Relaxed surfaces of Mn12Ge5 (I4/m)

Miller indices refer to the conventional cell with roughly a = 9.5 Å, c = 5.6 Å. A slab's termination, or an adsorbate's site, needn't be the most stable one. Unless it was free, the lattice is the bulk crystal's, which may come from another functional.

A (110) slab (20 Ge and 48 Mn atoms, net moment 57.1 μB), relaxed in r2SCAN with the first 24 atoms held:
68
Lattice="7.3949 0 0 2.9597 10.5604 0 0 0 26.782" pbc="T T F"
Ge 1.382 3.686 11.505
Ge 6.559 8.966 11.505
Mn 2.62 1.1 11.858
Mn 7.798 6.381 11.858
Mn 7.33 1.514 12.059
Mn 6.213 4.174 12.059
Mn 5.112 6.794 12.059
Mn 3.995 9.454 12.059
Ge 4.882 2.05 12.683
Ge 2.665 7.331 12.683
Mn 3.448 4.554 12.824
Mn 8.625 9.834 12.824
Mn 8.016 3.366 13.958
Mn 5.798 8.647 13.958
Ge 1.404 0.59 14.099
Ge 6.581 5.87 14.099
Mn 6.351 1.126 14.723
Mn 5.251 3.747 14.723
Mn 4.134 6.406 14.723
Mn 3.033 9.027 14.723
Mn 3.666 1.54 14.924
Mn 8.843 6.82 14.924
Ge 2.687 4.234 15.277
Ge 7.864 9.514 15.277
Mn 1.802 0.609 7.176
Ge 7.783 3.41 7.289
Ge 5.565 8.475 7.347
Mn 3.004 9.043 7.281
Mn 6.501 1.081 7.353
Mn 6.425 5.838 7.488
Mn 7.865 9.57 8.147
Ge 3.93 1.66 8.345
Mn 2.778 4.257 8.328
Ge 9.158 6.945 8.414
Mn 5.961 3.059 9.059
Mn 1.321 2.134 9.389
Mn 4.129 7.686 9.373
Mn 7.843 4.935 9.486
Mn 6.812 7.492 9.459
Mn 5.529 10.134 9.464
Ge 2.998 10.483 9.713
Ge 5.199 5.347 9.872
Mn 5.028 0.582 10.481
Mn 9.065 8.473 10.54
Mn 3.759 3.155 10.596
Mn 2.72 5.781 10.62
Mn 7.576 4.727 16.242
Mn 6.526 7.42 16.162
Mn 5.487 10.046 16.186
Mn 1.258 2.058 16.301
Ge 4.047 7.853 16.91
Ge 6.248 2.718 17.069
Mn 3.717 3.067 17.318
Mn 2.434 5.708 17.323
Mn 8.797 8.265 17.296
Mn 4.965 0.506 17.393
Mn 5.116 5.514 17.409
Mn 3.285 10.142 17.723
Ge 2.356 0.98 18.437
Ge 7.482 6.256 18.368
Mn 6.467 8.944 18.454
Mn 1.38 3.631 18.635
Mn 2.821 7.363 19.294
Mn 7.18 1.559 19.429
Ge 3.681 4.725 19.435
Mn 6.242 4.158 19.501
Ge 8.858 9.791 19.493
Mn 4.484 2.031 19.606

A (121) slab (20 Ge and 48 Mn atoms, net moment 60.5 μB), relaxed in r2SCAN:
68
Lattice="7.3949 0 0 3.3264 10.4506 0 0 0 27.9744" pbc="T T F"
Mn 4.767 4.168 7.883
Mn 8.216 6.417 7.952
Ge 3.395 6.46 8.018
Mn 4.631 8.655 8.116
Mn 4.861 0.132 8.269
Ge 7.395 0.308 8.617
Ge 3.432 2.268 8.768
Ge 7.153 4.221 8.889
Ge 7.043 8.437 8.94
Mn 5.678 6.28 9.173
Mn 2.28 4.633 9.307
Mn 9.683 8.38 9.584
Mn 2.42 0.128 9.693
Mn 5.889 2.094 9.781
Mn 1.122 2.37 10.031
Mn 4.557 4.174 10.544
Mn 7.969 6.565 10.698
Mn 5.159 8.33 10.824
Mn 8.011 10.019 11.058
Mn 3.355 6.374 11.201
Mn 3.344 10.385 11.266
Mn 3.548 1.946 11.422
Mn 7.029 4.108 11.561
Ge 2.202 4.127 11.932
Ge 5.789 6.254 12.163
Ge 9.385 8.253 12.32
Ge 5.945 1.871 12.407
Ge 5.79 10.258 12.44
Mn 1.127 1.95 12.881
Mn 4.615 4.056 13.077
Mn 8.282 5.923 13.243
Mn 4.356 8.197 13.357
Mn 7.078 8.324 13.546
Mn 6.827 0 13.936
Mn 3.895 1.554 14.038
Mn 6.97 3.681 14.428
Mn 2.297 3.808 14.617
Mn 5.765 6.082 14.732
Mn 9.432 7.949 14.897
Mn 5.525 10.056 15.094
Ge 0.862 1.747 15.534
Ge 8.103 10.134 15.567
Ge 4.663 3.752 15.654
Ge 8.259 5.751 15.811
Ge 4.451 7.878 16.043
Mn 7.019 7.897 16.413
Mn 10.5 10.059 16.552
Mn 3.309 1.62 16.709
Mn 3.298 5.631 16.773
Mn 6.037 1.986 16.916
Mn 1.494 3.675 17.15
Mn 6.079 5.44 17.277
Mn 9.491 7.832 17.43
Mn 5.531 9.635 17.944
Mn 8.159 9.911 18.194
Mn 0.907 1.426 18.281
Mn 4.364 3.625 18.391
Mn 4.373 7.372 18.668
Mn 8.37 5.726 18.802
Ge 7.004 3.568 19.034
Ge 6.895 7.785 19.086
Ge 3.221 9.737 19.206
Ge 3.326 1.246 19.357
Mn 5.86 1.423 19.705
Mn 2.022 3.35 19.858
Ge 3.257 5.545 19.957
Mn 5.832 5.588 20.023
Mn 9.28 7.837 20.091
